Relaxed surfaces of Ag4Ti (I4/m)

Miller indices refer to the conventional cell with roughly a = 6.5 Å, c = 4.1 Å. A slab's termination, or an adsorbate's site, needn't be the most stable one. Unless it was free, the lattice is the bulk crystal's, which may come from another functional.

A (110) slab (24 Ag and 6 Ti atoms), relaxed in r2SCAN:
30
Lattice="4.0297 0 0 0 9.1851 0 0 0 27.5644" pbc="T T F"
Ag 2.015 0.892 7.403
Ag 0 5.485 7.403
Ag 0 2.783 8.266
Ag 2.015 7.376 8.266
Ti 2.015 4.579 9.143
Ti 0 9.172 9.143
Ag 2.015 1.844 10.099
Ag 0 6.437 10.099
Ag 0 3.693 11.027
Ag 2.015 8.286 11.027
Ag 0 0.891 11.928
Ag 2.015 5.484 11.928
Ag 2.015 2.758 12.896
Ag 0 7.35 12.896
Ti 2.015 0 13.782
Ti 0 4.593 13.782
Ag 0 1.835 14.668
Ag 2.015 6.428 14.668
Ag 2.015 3.701 15.636
Ag 0 8.294 15.636
Ag 2.015 0.899 16.537
Ag 0 5.492 16.537
Ag 0 2.748 17.465
Ag 2.015 7.341 17.465
Ti 0 0.013 18.422
Ti 2.015 4.606 18.422
Ag 2.015 1.809 19.298
Ag 0 6.402 19.298
Ag 0 3.7 20.162
Ag 2.015 8.293 20.162

A (121) slab (40 Ag and 10 Ti atoms), relaxed in r2SCAN:
50
Lattice="7.6434 0 0 3.3944 9.4384 0 0 0 24.1574" pbc="T T F"
Ag 4.909 0.997 7.314
Ag 2.184 1.919 7.346
Ag 4.41 3.778 7.314
Ag 6.606 5.716 7.314
Ag 3.881 6.638 7.346
Ag 6.107 8.497 7.314
Ag 7.132 2.861 7.355
Ag 8.83 7.581 7.355
Ti 7.622 0.063 7.496
Ti 9.319 4.782 7.496
Ti 5.514 2.486 9.632
Ti 7.211 7.205 9.632
Ag 3.313 0.584 9.712
Ag 2.812 3.454 9.727
Ag 5.01 5.303 9.712
Ag 4.509 8.173 9.727
Ag 0.586 1.569 9.768
Ag 7.695 4.399 9.753
Ag 2.284 6.289 9.768
Ag 9.392 9.118 9.753
Ag 3.891 2.129 12.018
Ag 5.588 6.848 12.018
Ti 1.697 0.25 12.079
Ag 6.644 1.23 12.084
Ag 1.2 3.09 12.14
Ag 6.091 3.989 12.073
Ti 3.394 4.969 12.079
Ag 8.341 5.949 12.084
Ag 2.898 7.809 12.14
Ag 7.788 8.709 12.073
Ag 5.04 0.82 14.404
Ag 2.279 1.765 14.431
Ag 4.505 3.65 14.389
Ag 1.779 4.635 14.445
Ag 6.738 5.54 14.404
Ag 3.976 6.484 14.431
Ag 6.202 8.369 14.389
Ag 3.476 9.355 14.445
Ti 7.221 2.733 14.526
Ti 8.918 7.453 14.526
Ti 3.416 0.437 16.662
Ti 5.113 5.156 16.662
Ag 0.682 1.441 16.844
Ag 5.603 2.358 16.803
Ag 2.908 3.3 16.812
Ag 7.826 4.222 16.843
Ag 2.379 6.16 16.844
Ag 7.3 7.077 16.803
Ag 4.605 8.019 16.812
Ag 9.523 8.941 16.843

A (231) slab (56 Ag and 14 Ti atoms), relaxed in r2SCAN:
70
Lattice="10.0302 0 0 -0.9677 10.3054 0 0 0 25.8953" pbc="T T F"
Ag 1.5 0.484 7.425
Ag 6.515 0.484 7.425
Ag 4.057 1.877 7.761
Ag 9.073 1.877 7.761
Ti 1.514 3.216 8.173
Ti 6.529 3.216 8.173
Ag 4.069 4.696 8.308
Ag 9.084 4.696 8.308
Ag 1.591 6.119 8.576
Ag 6.607 6.119 8.576
Ag 4.063 7.544 8.86
Ag 9.078 7.544 8.86
Ag 1.565 8.904 9.272
Ag 6.58 8.904 9.272
Ti 4.009 10.292 9.685
Ti 9.025 10.292 9.685
Ag 2.451 1.339 10.072
Ag 7.466 1.339 10.072
Ag -0.078 2.773 10.408
Ag 4.937 2.773 10.408
Ag 2.434 4.202 10.64
Ag 7.449 4.202 10.64
Ag -0.036 5.625 10.921
Ag 4.979 5.625 10.921
Ti 2.465 7.032 11.157
Ti 7.48 7.032 11.157
Ag -0.084 8.392 11.578
Ag 4.931 8.392 11.578
Ag 2.398 9.778 12.002
Ag 7.413 9.778 12.002
Ag 0.775 0.88 12.363
Ag 5.79 0.88 12.363
Ag 3.305 2.288 12.718
Ag 8.32 2.288 12.718
Ti 0.809 3.698 12.948
Ti 5.825 3.698 12.948
Ag 3.329 5.109 13.177
Ag 8.345 5.109 13.177
Ag 0.844 6.517 13.533
Ag 5.859 6.517 13.533
Ag 3.268 7.925 13.894
Ag 8.283 7.925 13.894
Ag 0.735 9.31 14.318
Ag 5.75 9.31 14.318
Ti 4.169 0.365 14.738
Ti 9.184 0.365 14.738
Ag 1.655 1.771 14.975
Ag 6.67 1.771 14.975
Ag 4.2 3.195 15.256
Ag 9.215 3.195 15.256
Ag 1.697 4.624 15.487
Ag 6.712 4.624 15.487
Ag 4.183 6.057 15.823
Ag 9.198 6.057 15.823
Ti 1.657 7.41 16.21
Ti 6.672 7.41 16.21
Ag 4.101 8.798 16.624
Ag 9.116 8.798 16.624
Ag 1.603 10.158 17.035
Ag 6.618 10.158 17.035
Ag 0.028 1.278 17.32
Ag 5.043 1.278 17.32
Ag 2.565 2.701 17.587
Ag 7.58 2.701 17.587
Ti 0.105 4.18 17.723
Ti 5.12 4.18 17.723
Ag 2.577 5.52 18.134
Ag 7.592 5.52 18.134
Ag 0.119 6.913 18.471
Ag 5.134 6.913 18.471

A (310) slab (40 Ag and 10 Ti atoms), relaxed in r2SCAN:
50
Lattice="4.0297 0 0 0 20.5386 0 0 0 22.9568" pbc="T T F"
Ag 0 0.036 7.341
Ag 2.015 2.072 7.348
Ag 2.015 10.305 7.341
Ag 0 12.342 7.348
Ag 0 4.103 7.372
Ag 2.015 6.137 7.409
Ti 0 8.199 7.417
Ag 2.015 14.372 7.372
Ag 0 16.406 7.409
Ti 2.015 18.468 7.417
Ag 0 2.083 9.43
Ti 2.015 4.093 9.385
Ag 0 6.141 9.422
Ag 2.015 8.238 9.405
Ag 0 10.257 9.394
Ag 2.015 12.352 9.43
Ti 0 14.363 9.385
Ag 2.015 16.41 9.422
Ag 0 18.508 9.405
Ag 2.015 20.527 9.394
Ti 0 0 11.478
Ag 2.015 2.027 11.464
Ag 0 4.123 11.469
Ag 2.015 6.147 11.488
Ag 0 8.242 11.493
Ti 2.015 10.269 11.478
Ag 0 12.296 11.464
Ag 2.015 14.392 11.469
Ag 0 16.416 11.488
Ag 2.015 18.512 11.493
Ag 2.015 4.128 13.535
Ag 2.015 8.187 13.527
Ag 0 14.398 13.535
Ag 0 18.456 13.527
Ag 2.015 0.012 13.563
Ag 0 2.031 13.552
Ti 0 6.176 13.572
Ag 0 10.281 13.563
Ag 2.015 12.3 13.552
Ti 2.015 16.445 13.572
Ti 2.015 2.07 15.54
Ag 0 4.133 15.548
Ti 0 12.339 15.54
Ag 2.015 14.402 15.548
Ag 2.015 6.167 15.585
Ag 0 8.197 15.609
Ag 2.015 10.234 15.616
Ag 0 16.436 15.585
Ag 2.015 18.466 15.609
Ag 0 20.503 15.616

A (301) slab (48 Ag and 12 Ti atoms), relaxed in r2SCAN:
60
Lattice="6.4949 0 0 0 13.7234 0 0 0 25.7375" pbc="T T F"
Ag 3.854 2.5 7.448
Ag 0.607 9.362 7.448
Ag 1.918 4.515 7.785
Ag 5.165 11.377 7.785
Ti 0.048 6.687 8.271
Ti 3.296 13.549 8.271
Ag 1.254 1.855 8.411
Ag 4.502 8.716 8.411
Ag 5.821 3.956 8.772
Ag 2.573 10.817 8.772
Ag 3.913 6 9.179
Ag 0.665 12.862 9.179
Ag 5.252 1.238 9.613
Ag 2.004 8.099 9.613
Ti 3.255 3.303 9.964
Ti 0.008 10.165 9.964
Ag 1.333 5.411 10.407
Ag 4.581 12.273 10.407
Ag 2.566 0.64 10.803
Ag 5.814 7.502 10.803
Ag 0.677 2.708 11.168
Ag 3.925 9.57 11.168
Ag 5.178 4.772 11.52
Ag 1.931 11.634 11.52
Ti 3.25 6.859 11.914
Ti 0.002 13.72 11.914
Ag 4.572 2.091 12.255
Ag 1.324 8.953 12.255
Ag 2.597 4.169 12.662
Ag 5.845 11.031 12.662
Ag 0.65 6.243 13.075
Ag 3.898 13.104 13.075
Ag 1.923 1.459 13.482
Ag 5.17 8.32 13.482
Ti 6.493 3.553 13.823
Ti 3.245 10.415 13.823
Ag 4.564 5.639 14.217
Ag 1.317 12.501 14.217
Ag 5.817 0.842 14.57
Ag 2.57 7.703 14.57
Ag 3.929 2.909 14.935
Ag 0.681 9.771 14.935
Ag 1.914 5.001 15.33
Ag 5.161 11.862 15.33
Ti 3.24 0.247 15.773
Ti 6.487 7.109 15.773
Ag 1.243 2.312 16.125
Ag 4.49 9.174 16.125
Ag 5.83 4.411 16.558
Ag 2.582 11.273 16.558
Ag 3.921 6.456 16.966
Ag 0.674 13.318 16.966
Ag 5.241 1.695 17.327
Ag 1.993 8.557 17.327
Ti 3.199 3.725 17.466
Ti 6.447 10.586 17.466
Ag 1.329 5.897 17.953
Ag 4.577 12.758 17.953
Ag 2.641 1.05 18.289
Ag 5.888 7.912 18.289
